Relaxed surfaces of TeSe2O6 (P21/c)

Miller indices refer to the conventional cell with roughly a = 4.8 Å, b = 8.9 Å, c = 6.8 Å, beta = 106.9°. A slab's termination, or an adsorbate's site, needn't be the most stable one. Unless it was free, the lattice is the bulk crystal's, which may come from another functional.

A (001) slab (24 O, 8 Se and 4 Te atoms), relaxed in r2SCAN+rVV10 with the first 12 atoms held:
36
Lattice="4.8521 0 0 0 8.7712 0 0 0 28.7393" pbc="T T F"
O 2.284 5.709 11.983
Te 3.838 4.386 12.698
O 0.539 3.062 13.413
Se 0.449 7.52 13.815
O 4.634 5.944 13.926
O 3.943 8.473 14.204
O 2.717 4.087 14.536
O 2.027 1.559 14.813
Se 1.36 3.134 14.924
O 1.27 7.448 15.326
Te 2.823 0 16.041
O 4.377 1.324 16.756
Se 2.864 7.08 7.48
O 2.252 5.596 7.588
O 1.502 8.159 7.892
O 3.804 7.177 9.001
Te 0.268 8.717 9.378
O 1.876 1.118 10.091
Se 1.502 5.691 10.461
O 1.063 7.419 10.62
O 0.063 4.909 10.831
O 4.114 0.292 11.287
O 3.138 2.77 11.542
Se 2.66 1.116 11.618
Se 4 5.502 17.121
O 3.522 7.156 17.198
O 2.547 4.678 17.452
O 1.745 0.523 17.908
O 0.746 3.034 18.12
Se 0.307 1.306 18.279
O 4.785 5.504 18.648
Te 1.541 4.331 19.362
O 2.857 2.791 19.738
O 0.307 3.773 20.848
O 4.409 1.21 21.151
Se 3.797 2.694 21.26

A (10-2) slab (48 O, 16 Se and 8 Te atoms), relaxed in r2SCAN+rVV10 with the first 32 atoms held:
72
Lattice="8.7712 0 0 0 10.1786 0 0 0 25.9522" pbc="T T F"
O 3.062 3.072 10.901
O 1.324 8.161 10.901
O 2.827 0.023 10.98
O 1.559 5.113 10.98
Se 7.52 3.268 11.264
Se 5.637 8.357 11.264
Te 4.386 1.431 11.383
Te 0 6.52 11.383
Se 3.134 4.683 11.501
Se 1.251 9.772 11.501
O 5.944 2.838 11.786
O 7.212 7.927 11.786
O 7.448 4.879 11.864
O 5.709 9.968 11.864
O 8.473 2.499 12.448
O 4.684 7.588 12.448
O 4.087 1.793 13.504
O 0.298 6.882 13.504
O 1.324 4.502 14.088
O 3.062 9.592 14.088
O 1.559 1.454 14.167
O 2.827 6.543 14.167
Se 5.637 4.698 14.451
Se 7.52 9.788 14.451
Te 0 2.861 14.57
Te 4.386 7.951 14.57
Se 3.134 1.024 14.688
Se 1.251 6.113 14.688
O 7.212 4.268 14.973
O 5.944 9.358 14.973
O 7.448 1.22 15.051
O 5.709 6.309 15.051
O 0.271 3.809 7.021
O 4.115 8.899 7.021
O 2.716 4.01 8.076
O 1.67 9.099 8.076
Se 5.803 2.003 8.224
Se 7.354 7.092 8.224
Te 0.212 0.236 8.292
O 1.474 1.735 8.275
Te 4.174 5.325 8.292
O 2.912 6.824 8.275
Se 1.02 3.507 8.404
Se 3.365 8.597 8.404
O 7.38 1.657 8.814
O 5.668 3.57 8.825
O 5.777 6.746 8.814
O 7.489 8.659 8.825
O 4.833 1.093 9.332
O 8.324 6.183 9.332
O 0.238 0.332 10.274
O 4.148 5.421 10.274
O 4.623 3.96 15.679
O 8.534 9.049 15.679
O 0.447 3.198 16.62
O 3.938 8.288 16.62
O 1.282 0.722 17.127
O 2.994 2.635 17.138
O 3.104 5.811 17.127
O 1.392 7.725 17.138
Se 5.406 0.784 17.548
Se 7.751 5.874 17.548
Se 1.418 2.289 17.728
O 5.859 2.557 17.677
Te 4.598 4.056 17.66
Se 2.968 7.379 17.728
O 7.297 7.646 17.677
Te 8.559 9.146 17.66
O 7.101 0.282 17.876
O 6.055 5.372 17.876
O 4.657 0.482 18.931
O 8.5 5.572 18.931

A (011) slab (24 O, 8 Se and 4 Te atoms), relaxed in r2SCAN+rVV10 with the first 12 atoms held:
36
Lattice="4.8521 0 0 -2.0289 11.0286 0 0 0 26.368" pbc="T T F"
Se 2.374 9.32 11.537
O -1.12 8.327 11.806
O 2.568 0.842 11.896
O -0.106 2.338 12.167
O 0.796 6.481 12.447
Se 3.389 1.815 13.054
Se 1.463 5.16 13.314
O 4.056 0.495 13.921
O 0.106 4.638 14.2
O 2.284 6.134 14.472
O -0.909 9.678 14.562
Se 0.449 8.684 14.831
O 2.902 3.222 7.366
Se 3.634 1.901 7.93
O 2.422 1.138 8.973
O -0.163 2.628 9.198
O 1.213 5.528 9.744
Se 2.624 4.59 9.919
O 2.883 10.305 10.337
Te 1.079 1.558 10.435
O 1.444 8.224 10.483
Te -0.021 6.947 10.701
O 1.976 3.285 10.882
O 3.414 5.321 11.253
O 1.438 1.655 15.115
O 2.876 3.691 15.486
Te 0.021 0.029 15.667
Te 3.773 5.418 15.933
O 1.379 9.78 15.885
O -0.06 7.7 16.031
Se 2.228 2.386 16.449
O 3.639 1.448 16.624
O 0.163 4.347 17.17
O 2.43 5.837 17.395
Se 1.218 5.075 18.437
O 1.95 3.754 19.002

A (11-1) slab (36 O, 12 Se and 6 Te atoms), relaxed in r2SCAN+rVV10 with the first 20 atoms held:
54
Lattice="7.2571 0 0 -1.8875 9.8445 0 0 0 26.9334" pbc="T T F"
Se 5.659 5.437 11.23
Se 1.598 2.378 11.721
O 3.309 2.237 11.838
O 1.257 8.342 11.775
O 5.829 3.952 12.046
O 5.816 6.542 12.531
Se 4.283 9.53 12.857
O 6.014 1.388 12.987
O -1.263 9.518 13.04
Te 4.572 2.893 13.467
Te 0 7.815 13.467
O 3.131 4.398 13.946
O 1.263 6.112 13.893
Se 2.974 6.1 14.076
O 1.441 9.088 14.403
O 3.315 1.834 14.888
O 5.835 3.549 15.095
Se 0.289 3.408 15.212
O -1.257 7.288 15.158
Se 3.486 0.348 15.704
O 4.882 2.202 7.257
O 1.962 7.43 7.411
Se 3.548 7.7 7.573
O 3.557 9.164 8.593
Se 4.483 2.139 8.808
O 4.034 6.565 8.841
O 4.518 3.807 9.346
Te 7.067 0.14 9.539
Te 2.824 5.081 9.555
O 6.111 1.8 9.657
O -0.664 7.948 9.995
Se 1 8.03 10.11
O 1.341 6.31 10.227
O 1.374 1.138 10.547
O 1.523 3.794 10.795
O 4.208 9.273 11.118
O 3.824 5.524 11.211
O 5.32 0.261 15.723
O 3.049 6.357 15.815
O 0.364 1.992 16.139
O 0.514 4.647 16.386
O -1.341 9.32 16.707
Se -1 7.6 16.824
O 0.664 7.682 16.939
O 3.034 3.985 17.277
Te 6.321 0.704 17.379
Te 2.078 5.646 17.394
O 4.627 1.978 17.587
Se 4.661 3.646 18.125
O 3.223 9.065 18.092
O 3.701 6.466 18.34
Se 3.709 7.93 19.36
O 5.295 8.2 19.523
O 4.262 3.583 19.676

A (010) slab (24 O, 8 Se and 4 Te atoms), relaxed in r2SCAN+rVV10 with the first 20 atoms held:
36
Lattice="4.8521 0 0 -2.0289 6.6855 0 0 0 33.0706" pbc="T T F"
O 0.796 1.228 11.516
O -0.218 4.571 12.784
O 2.284 2.628 13.019
Se 1.463 1.117 13.091
O 0.106 1.505 14.044
Te -1.014 3.343 14.342
O 2.717 5.18 14.641
Se 1.36 5.568 15.594
O 0.539 4.058 15.666
O 3.041 2.115 15.901
O 2.027 5.457 17.169
O 1.554 0.715 17.404
Se 2.374 2.226 17.477
O 3.732 1.837 18.43
Te 0 0 18.728
O -0.909 4.848 19.026
Se 0.449 4.46 19.98
O 1.27 5.971 20.052
O 0.796 1.228 20.287
O -0.218 4.571 21.555
O 3.415 2.237 7.53
O 1.529 1.067 8.947
Se 2.618 2.523 8.89
Te 0.019 0.335 9.95
O 3.779 2.051 10.149
O -0.793 5.289 10.325
Se 0.541 4.739 11.253
O 1.419 6.171 11.553
O 2.434 2.828 21.517
Se 1.556 1.396 21.818
O 0.222 1.946 22.746
O 2.764 5.394 22.922
Te -0.995 3.678 23.121
O 0.515 4.409 24.124
Se 1.604 5.866 24.181
O 2.401 5.58 25.54

A (001) slab (36 O, 12 Se and 6 Te atoms), relaxed in r2SCAN+rVV10 with the first 26 atoms held:
54
Lattice="4.8521 0 0 0 8.7712 0 0 0 35.4248" pbc="T T F"
O 0.539 3.062 13.413
Se 0.449 7.52 13.815
O 4.634 5.944 13.926
O 3.943 8.473 14.204
O 2.717 4.087 14.536
O 2.027 1.559 14.813
Se 1.36 3.134 14.924
O 1.27 7.448 15.326
Te 2.823 0 16.041
O 4.377 1.324 16.756
Se 4.286 5.637 17.158
O 3.62 7.212 17.269
O 2.929 4.684 17.546
O 1.703 0.298 17.878
O 1.012 2.827 18.156
Se 0.345 1.251 18.267
O 0.255 5.709 18.669
Te 1.809 4.386 19.384
O 3.362 3.062 20.099
Se 3.272 7.52 20.501
O 2.605 5.944 20.612
O 1.914 8.473 20.889
O 0.688 4.087 21.221
O 4.85 1.559 21.498
Se 4.183 3.134 21.609
O 4.093 7.448 22.012
Se 2.844 7.085 7.455
O 2.161 5.636 7.616
O 1.55 8.237 7.879
O 3.839 7.162 8.941
Te 0.278 8.703 9.364
O 1.854 1.126 10.133
Se 1.463 5.64 10.465
O 1.091 7.397 10.574
O 4.833 4.916 10.795
O 4.091 0.223 11.283
Se 2.659 1.061 11.644
O 3.171 2.716 11.604
O 2.177 5.645 12.012
Te 3.835 4.348 12.706
Te 0.797 8.734 22.719
O 2.455 1.259 23.412
Se 1.973 5.447 23.781
O 1.461 7.102 23.82
O 0.541 4.609 24.142
O 4.65 0.531 24.63
O 3.541 3.012 24.85
Se 3.169 1.254 24.96
O 2.778 5.511 25.292
Te 4.354 4.317 26.06
O 0.793 2.777 26.484
O 3.081 3.852 27.546
O 2.471 1.25 27.809
Se 1.787 2.699 27.969
